Relaxed structures from a DFT study of interstitial Cu at the intrinsic stacking fault on (111) in GaN (F-43m)

They can include metastable forms and reference structures, such as a clean host or a free molecule. Learned potentials proposed many of the starting structures, and made any amorphous part.

A guest at one site (CuGa96N96, charge +1), relaxed in r2SCAN:
193
Lattice="9.543 -5.5097 0 0 11.0193 0 0 0 20.7713" pbc="T T T"
Ga 9.542 -5.51 0.011
Ga 4.771 -2.754 0.011
Ga 7.953 -2.756 0.011
Ga 3.18 0 0.013
Ga 6.362 0 0.011
Ga 1.59 2.755 0.013
Ga 4.77 2.755 0.013
Ga 7.951 2.754 0.011
Ga 0 5.509 0.011
Ga 3.18 5.51 0.011
Ga 6.36 5.509 0.011
Ga 1.589 8.266 0.011
N 4.77 -2.754 1.956
N 7.952 -2.755 1.956
N -0.001 0 1.957
N 3.18 0 1.959
N 6.361 0 1.957
N 1.59 2.755 1.959
N 4.77 2.755 1.959
N 7.951 2.755 1.956
N 0 5.509 1.956
N 3.18 5.51 1.957
N 6.361 5.509 1.956
N 1.59 8.265 1.956
Ga 6.361 -3.673 2.597
Ga 1.589 -0.918 2.6
Ga 4.771 -0.918 2.6
Ga 7.952 -0.918 2.598
Ga -0.001 1.836 2.6
Ga 3.18 1.837 2.602
Ga 6.361 1.836 2.6
Ga 1.59 4.592 2.6
Ga 4.771 4.592 2.6
Ga 7.952 4.591 2.598
Ga -0.001 7.346 2.597
Ga 3.18 7.346 2.598
N 6.361 -3.673 4.545
N 7.951 -0.918 4.548
N 7.953 4.592 4.548
N -0.001 7.346 4.545
N 3.18 7.345 4.548
N 9.542 -3.673 4.55
N 1.59 -0.919 4.55
N 4.771 -0.919 4.55
N 3.18 1.837 4.554
N 6.362 1.837 4.55
N 1.589 4.592 4.55
N 4.771 4.592 4.55
Ga 7.949 -4.591 5.186
Ga 6.362 -1.839 5.186
Ga 9.54 -1.835 5.187
Ga 1.588 0.917 5.187
Ga 4.772 0.917 5.187
Ga 7.954 0.919 5.186
Ga 3.18 3.675 5.187
Ga 6.363 3.674 5.187
Ga 9.542 3.671 5.186
Ga 1.588 6.43 5.186
Ga 4.773 6.43 5.186
Ga 3.18 9.18 5.187
N 6.363 -1.842 7.138
N 9.538 -1.834 7.14
N 1.585 0.916 7.145
N 4.775 0.916 7.145
N 7.958 0.919 7.138
N 3.18 3.678 7.145
N 6.365 3.675 7.14
N 9.54 3.667 7.138
N 1.586 6.433 7.138
N 4.774 6.433 7.138
N 7.946 6.429 7.138
N 3.18 9.178 7.14
Ga 4.773 -2.753 7.784
Ga 7.952 -2.757 7.784
Ga 3.18 -0.006 7.767
Ga 6.376 -0.008 7.762
Ga 1.585 2.758 7.767
Ga 4.776 2.758 7.767
Ga 7.951 2.752 7.784
Ga 0.002 5.51 7.784
Ga 3.18 5.527 7.762
Ga 6.358 5.51 7.784
Ga 9.527 5.501 7.762
Ga 1.588 8.266 7.784
N 7.956 -2.761 9.739
N 4.774 -2.748 9.739
N 3.18 -0.009 9.727
N 6.4 -0.022 9.717
N 7.948 2.748 9.739
N 1.581 2.76 9.727
N 4.779 2.76 9.727
N 0.007 5.51 9.739
N 6.354 5.51 9.739
N 9.504 5.487 9.717
N 3.18 5.554 9.717
N 1.586 8.271 9.739
Ga 1.524 0.88 10.307
Ga 4.837 0.88 10.307
Ga 3.18 3.749 10.307
Ga 6.369 -1.849 10.384
Ga 9.536 -1.833 10.38
Ga 7.966 0.918 10.384
Ga 6.367 3.677 10.38
Ga 9.534 3.661 10.384
Ga 1.583 6.441 10.384
Ga 4.777 6.441 10.384
Ga 7.937 6.427 10.384
Ga 3.18 9.176 10.38
Cu 3.18 1.836 11.77
N 7.947 -4.589 12.335
N 6.361 -1.842 12.335
N 9.508 -1.817 12.335
N 1.537 0.888 12.35
N 4.823 0.888 12.35
N 7.956 0.921 12.335
N 3.18 3.734 12.35
N 6.395 3.693 12.335
N 1.585 6.43 12.335
N 4.775 6.43 12.335
N 3.18 9.143 12.335
N -0.001 9.178 12.335
Ga 7.936 -2.761 12.992
Ga 6.4 -0.022 13.003
Ga 9.54 0.017 12.992
Ga 7.967 2.749 12.992
Ga 6.364 5.526 12.992
Ga 9.503 5.487 13.003
Ga 3.18 5.555 13.003
Ga 1.576 8.254 12.992
Ga 4.784 8.254 12.992
Ga 3.18 -0.125 13.074
Ga 1.481 2.817 13.074
Ga 4.879 2.817 13.074
N 4.772 -2.753 14.937
N 7.952 -2.757 14.937
N 6.367 -0.003 14.944
N 7.951 2.752 14.937
N 0.001 5.511 14.937
N 3.18 5.516 14.944
N 6.359 5.511 14.937
N 9.536 5.506 14.944
N 1.588 8.266 14.937
N 3.18 -0.01 14.975
N 1.581 2.76 14.975
N 4.779 2.76 14.975
Ga 6.361 -3.673 15.597
Ga 9.527 -3.682 15.612
Ga 4.786 -0.927 15.612
Ga 7.959 -0.923 15.598
Ga 3.18 1.837 15.603
Ga 6.376 1.827 15.612
Ga 1.59 4.609 15.612
Ga 4.77 4.609 15.612
Ga 7.944 4.587 15.598
Ga -0.001 7.346 15.597
Ga 3.18 7.355 15.598
Ga 1.574 10.092 15.612
N 6.361 -3.673 17.538
N 9.539 -3.676 17.546
N 4.774 -0.919 17.546
N 7.955 -0.92 17.539
N 3.18 1.837 17.541
N 6.364 1.834 17.546
N 1.59 4.595 17.546
N 4.77 4.595 17.546
N 7.948 4.59 17.539
N -0.001 7.346 17.538
N 3.18 7.35 17.539
N 1.586 10.1 17.546
Ga 3.18 -1.835 18.194
Ga 6.365 -1.838 18.194
Ga 1.589 0.918 18.195
Ga 4.771 0.918 18.195
Ga 7.955 0.915 18.194
Ga 0 3.672 18.194
Ga 3.18 3.674 18.195
Ga 6.36 3.672 18.194
Ga 9.538 3.671 18.194
Ga 1.59 6.432 18.194
Ga 4.77 6.432 18.194
Ga 7.948 6.425 18.194
N 3.18 -1.835 20.136
N 6.363 -1.837 20.135
N 1.59 0.918 20.136
N 4.77 0.918 20.136
N 7.953 0.917 20.135
N 0 3.673 20.136
N 3.18 3.673 20.136
N 6.36 3.673 20.136
N 9.541 3.673 20.135
N 1.59 6.429 20.135
N 4.77 6.429 20.135
N 7.95 6.427 20.135

A guest at one site (CuGa96N96, charge +1), relaxed in r2SCAN:
193
Lattice="9.543 -5.5097 0 0 11.0193 0 0 0 20.7713" pbc="T T T"
N 9.541 -5.506 1.943
N 7.942 -2.747 1.939
N 3.177 -0.006 1.932
N 6.355 0.004 1.943
N 9.531 0.005 1.939
N 1.579 2.761 1.932
N 4.774 2.761 1.932
N 7.954 2.763 1.939
N 3.177 5.509 1.943
N 6.366 5.515 1.939
N 1.588 8.259 1.939
N 4.765 8.259 1.939
Ga 3.177 1.839 2.526
Ga 6.358 -3.671 2.582
Ga 9.528 -3.665 2.564
Ga 4.767 -0.928 2.564
Ga 7.944 -0.914 2.585
Ga 6.368 1.845 2.564
Ga 9.539 1.839 2.582
Ga 1.576 4.6 2.564
Ga 4.777 4.6 2.564
Ga 7.952 4.596 2.585
Ga 3.177 7.344 2.585
Ga 1.586 10.092 2.564
N 6.357 -3.671 4.537
N 9.508 -3.661 4.525
N 4.774 -0.947 4.525
N 7.947 -0.915 4.542
N 3.177 1.839 4.466
N 6.388 1.849 4.525
N 9.539 1.839 4.537
N 1.562 4.616 4.525
N 4.791 4.615 4.525
N 7.949 4.594 4.542
N 3.177 7.348 4.542
N 1.579 10.072 4.525
Ga 1.491 0.866 5.105
Ga 4.862 0.866 5.105
Ga 3.176 3.785 5.105
Ga 6.37 -1.847 5.19
Ga 9.534 -1.831 5.187
Ga 7.966 0.916 5.19
Ga 6.362 3.679 5.187
Ga 9.526 3.662 5.19
Ga 1.581 6.448 5.189
Ga 4.772 6.448 5.19
Ga 7.93 6.426 5.189
Ga 3.177 9.18 5.187
Cu 3.177 1.839 6.473
N 7.943 -4.585 7.14
N 6.357 -1.84 7.14
N 9.511 -1.818 7.139
N 7.953 0.924 7.14
N 6.385 3.691 7.139
N 9.539 3.67 7.14
N 1.581 6.433 7.14
N 4.772 6.433 7.14
N 3.177 9.154 7.139
N 1.536 0.892 7.167
N 4.817 0.892 7.167
N 3.176 3.734 7.167
Ga 7.935 -2.757 7.802
Ga 6.396 -0.02 7.813
Ga 9.536 0.016 7.802
Ga 7.961 2.753 7.802
Ga 6.36 5.525 7.802
Ga 9.5 5.49 7.813
Ga 3.177 5.557 7.813
Ga 1.576 8.258 7.802
Ga 4.777 8.258 7.802
Ga 3.177 -0.103 7.875
Ga 1.495 2.81 7.875
Ga 4.858 2.81 7.875
N 4.767 -2.752 9.745
N 7.948 -2.753 9.745
N 9.539 0.003 9.745
N 7.948 2.757 9.745
N 6.357 5.513 9.745
N 1.586 8.267 9.745
N 3.177 -0.007 9.78
N 6.364 -0.001 9.75
N 1.578 2.762 9.78
N 4.775 2.762 9.779
N 3.177 5.519 9.75
N 9.532 5.509 9.75
Ga 7.945 -4.587 10.404
Ga 6.357 -1.838 10.404
Ga 9.522 -1.824 10.42
Ga 1.576 0.915 10.409
Ga 4.777 0.915 10.409
Ga 7.951 0.923 10.404
Ga 3.176 3.687 10.409
Ga 6.374 3.685 10.42
Ga 9.539 3.672 10.404
Ga 1.583 6.432 10.404
Ga 4.77 6.432 10.404
Ga 3.176 9.166 10.42
N 7.948 -4.588 12.344
N 6.357 -1.835 12.344
N 1.585 0.92 12.345
N 4.768 0.92 12.345
N 7.948 0.922 12.344
N 3.176 3.677 12.345
N 9.539 3.675 12.344
N 1.585 6.43 12.344
N 4.768 6.43 12.344
N 9.534 -1.832 12.352
N 6.362 3.678 12.352
N 3.176 9.18 12.352
Ga 7.945 -2.753 12.996
Ga 3.176 0.002 12.992
Ga 6.359 0.002 12.993
Ga 9.538 0.005 12.996
Ga 1.585 2.758 12.992
Ga 4.768 2.758 12.992
Ga 7.951 2.757 12.996
Ga 3.177 5.514 12.992
Ga 6.358 5.515 12.996
Ga 9.537 5.511 12.993
Ga 1.584 8.265 12.996
Ga 4.769 8.265 12.996
N 9.538 -5.507 14.935
N 4.768 -2.753 14.938
N 7.947 -2.753 14.938
N 3.176 0.002 14.934
N 6.358 0.002 14.935
N 9.538 0.003 14.938
N 1.586 2.757 14.934
N 4.767 2.757 14.934
N 7.949 2.757 14.938
N 3.176 5.512 14.935
N 6.358 5.513 14.938
N 1.585 8.266 14.938
Ga 6.358 -3.671 15.585
Ga 9.539 -3.671 15.581
Ga 1.586 -0.916 15.581
Ga 4.767 -0.916 15.581
Ga 7.947 -0.915 15.582
Ga 3.177 1.839 15.58
Ga 6.357 1.839 15.581
Ga 9.539 1.839 15.585
Ga 1.586 4.594 15.581
Ga 4.767 4.594 15.581
Ga 7.949 4.594 15.582
Ga 3.177 7.348 15.582
N 6.358 -3.671 17.531
N 9.539 -3.67 17.527
N 1.587 -0.916 17.527
N 4.766 -0.916 17.527
N 7.946 -0.915 17.528
N 3.177 1.839 17.526
N 6.357 1.84 17.527
N 9.539 1.839 17.531
N 1.586 4.593 17.527
N 4.767 4.593 17.527
N 7.95 4.595 17.528
N 3.177 7.347 17.528
Ga 7.949 -4.588 18.17
Ga 6.356 -1.833 18.17
Ga 9.537 -1.833 18.167
Ga 1.586 0.921 18.167
Ga 4.767 0.921 18.167
Ga 7.947 0.922 18.17
Ga 3.177 3.676 18.167
Ga 6.359 3.676 18.167
Ga 9.54 3.676 18.17
Ga 1.586 6.429 18.17
Ga 4.767 6.429 18.17
Ga 3.177 9.183 18.167
N 7.95 -4.587 20.12
N 6.354 -1.833 20.12
N 9.535 -1.832 20.117
N 1.586 0.921 20.118
N 4.767 0.921 20.118
N 7.946 0.923 20.12
N 3.177 3.675 20.118
N 6.361 3.678 20.117
N 9.542 3.677 20.12
N 1.585 6.427 20.12
N 4.768 6.427 20.12
N 3.177 9.181 20.117
Ga 3.177 -0.002 20.748
Ga 1.582 2.76 20.748
Ga 4.771 2.76 20.748
Ga 9.539 -5.507 20.758
Ga 7.945 -2.75 20.757
Ga 6.357 0.003 20.758
Ga 9.535 0.004 20.757
Ga 7.951 2.76 20.757
Ga 3.177 5.511 20.758
Ga 6.362 5.514 20.757
Ga 1.587 8.263 20.757
Ga 4.766 8.263 20.757

A guest at one site (CuGa96N96, charge +1), relaxed in r2SCAN:
193
Lattice="9.543 -5.5097 0 0 11.0193 0 0 0 20.7713" pbc="T T T"
Ga 4.766 -2.751 0.014
Ga 7.951 -2.754 0.013
Ga 3.175 0.002 0.015
Ga 6.357 0.002 0.015
Ga 9.541 0 0.013
Ga 1.587 2.756 0.014
Ga 4.766 2.758 0.015
Ga 7.946 2.756 0.014
Ga 3.176 5.516 0.013
Ga 6.356 5.516 0.013
Ga 9.534 5.509 0.013
Ga 1.581 8.265 0.013
N 4.766 -2.751 1.956
N 7.949 -2.753 1.955
N 3.176 0.002 1.957
N 6.357 0.002 1.957
N 9.539 0.001 1.955
N 1.586 2.757 1.956
N 4.766 2.757 1.957
N 7.946 2.757 1.956
N 3.176 5.513 1.955
N 6.356 5.513 1.955
N 9.537 5.511 1.955
N 1.584 8.266 1.955
Ga 6.357 -3.67 2.601
Ga 9.538 -3.672 2.601
Ga 4.766 -0.915 2.603
Ga 7.948 -0.916 2.601
Ga 3.176 1.839 2.603
Ga 6.356 1.839 2.603
Ga 9.537 1.838 2.601
Ga 1.586 4.594 2.601
Ga 4.766 4.594 2.601
Ga 7.946 4.594 2.601
Ga 3.175 7.35 2.601
Ga 1.585 10.103 2.601
N 6.357 -3.67 4.547
N 9.538 -3.671 4.547
N 1.585 -0.916 4.547
N 7.947 -0.916 4.547
N 9.538 1.839 4.547
N 1.585 4.594 4.547
N 4.766 4.594 4.547
N 7.947 4.594 4.547
N 3.176 7.349 4.547
N 4.766 -0.915 4.55
N 3.176 1.839 4.55
N 6.356 1.839 4.55
Ga 7.947 -4.589 5.188
Ga 6.357 -1.835 5.189
Ga 9.538 -1.834 5.188
Ga 1.584 0.92 5.189
Ga 4.766 0.921 5.192
Ga 7.948 0.92 5.189
Ga 3.176 3.676 5.189
Ga 6.357 3.676 5.189
Ga 9.538 3.676 5.188
Ga 1.585 6.43 5.188
Ga 4.766 6.43 5.188
Ga 3.175 9.185 5.189
N 7.947 -4.589 7.138
N 6.358 -1.836 7.14
N 9.538 -1.834 7.137
N 1.583 0.921 7.14
N 4.766 0.921 7.146
N 7.949 0.921 7.14
N 3.175 3.677 7.14
N 6.358 3.677 7.14
N 9.538 3.676 7.137
N 1.585 6.43 7.138
N 4.766 6.43 7.137
N 3.175 9.183 7.14
Ga 7.95 -2.754 7.779
Ga 3.171 0 7.775
Ga 6.361 0 7.775
Ga 9.541 0.001 7.778
Ga 1.583 2.758 7.776
Ga 4.766 2.762 7.775
Ga 7.949 2.758 7.776
Ga 3.176 5.515 7.779
Ga 6.357 5.515 7.779
Ga 9.535 5.51 7.779
Ga 1.582 8.265 7.779
Ga 4.766 8.265 7.776
N 7.952 -2.755 9.73
N 3.168 -0.002 9.731
N 6.365 -0.002 9.731
N 1.582 2.759 9.728
N 4.766 2.766 9.731
N 7.951 2.759 9.728
N -0.001 5.51 9.73
N 3.176 5.517 9.73
N 6.357 5.517 9.73
N 9.533 5.51 9.73
N 1.581 8.264 9.73
N 4.766 8.263 9.728
Ga 4.766 0.921 10.322
Ga 7.947 -4.589 10.371
Ga 6.358 -1.846 10.354
Ga 9.536 -1.833 10.373
Ga 1.574 0.925 10.354
Ga 7.959 0.925 10.354
Ga 3.166 3.683 10.354
Ga 6.367 3.683 10.354
Ga 9.54 3.677 10.373
Ga 1.585 6.43 10.371
Ga 4.766 6.428 10.373
Ga 3.174 9.173 10.354
N 7.947 -4.589 12.325
N 6.364 -1.865 12.312
N 9.537 -1.834 12.328
N 1.555 0.93 12.312
N 4.766 0.921 12.265
N 7.978 0.93 12.312
N 3.153 3.697 12.312
N 6.38 3.697 12.312
N 9.538 3.676 12.328
N 1.585 6.43 12.325
N 4.766 6.43 12.328
N 3.169 9.154 12.312
Ga 3.084 -0.051 12.892
Ga 6.449 -0.051 12.892
Ga 4.766 2.864 12.892
Ga 7.96 -2.765 12.974
Ga 1.581 2.76 12.97
Ga 7.952 2.76 12.97
Ga 0.012 5.507 12.974
Ga 3.171 5.529 12.974
Ga 6.361 5.529 12.974
Ga 9.521 5.507 12.974
Ga 1.573 8.254 12.974
Ga 4.766 8.262 12.97
Cu 4.767 0.92 14.283
N 7.948 -2.758 14.925
N 3.122 -0.029 14.95
N 1.557 2.773 14.923
N 7.976 2.773 14.923
N 0 5.514 14.925
N 3.171 5.515 14.925
N 6.362 5.515 14.925
N 9.533 5.514 14.925
N 4.766 8.234 14.923
N 1.585 8.261 14.925
N 6.411 -0.029 14.95
N 4.766 2.82 14.95
Ga 9.525 -3.677 15.585
Ga 7.987 -0.939 15.599
Ga 1.585 4.608 15.585
Ga 4.766 4.64 15.599
Ga 7.948 4.608 15.585
Ga 0.008 7.342 15.585
Ga 3.164 7.341 15.585
Ga 6.369 7.341 15.585
Ga 1.546 10.08 15.599
Ga 4.767 -1.025 15.661
Ga 3.082 1.893 15.66
Ga 6.451 1.893 15.661
N 6.359 -3.669 17.529
N 9.539 -3.673 17.529
N 7.955 -0.92 17.539
N 9.537 1.836 17.529
N 1.588 4.594 17.529
N 4.766 4.602 17.539
N 7.945 4.594 17.529
N 3.174 7.351 17.529
N 1.578 10.099 17.539
N 4.766 -0.925 17.566
N 3.168 1.843 17.566
N 6.365 1.843 17.566
Ga 7.947 -4.589 18.187
Ga 6.371 -1.841 18.202
Ga 1.572 0.912 18.202
Ga 4.766 0.921 18.195
Ga 7.961 0.912 18.202
Ga 0.004 3.67 18.191
Ga 3.177 3.691 18.202
Ga 6.356 3.691 18.202
Ga 9.529 3.67 18.191
Ga 1.585 6.43 18.187
Ga 4.766 6.44 18.191
Ga 3.162 9.178 18.202
N 7.947 -4.589 20.129
N 6.36 -1.835 20.138
N 9.541 -1.836 20.131
N 1.583 0.918 20.138
N 4.766 0.921 20.133
N 7.95 0.918 20.138
N 3.177 3.679 20.138
N 6.356 3.679 20.138
N 9.534 3.673 20.131
N 1.585 6.43 20.129
N 4.766 6.434 20.131
N 3.173 9.184 20.138
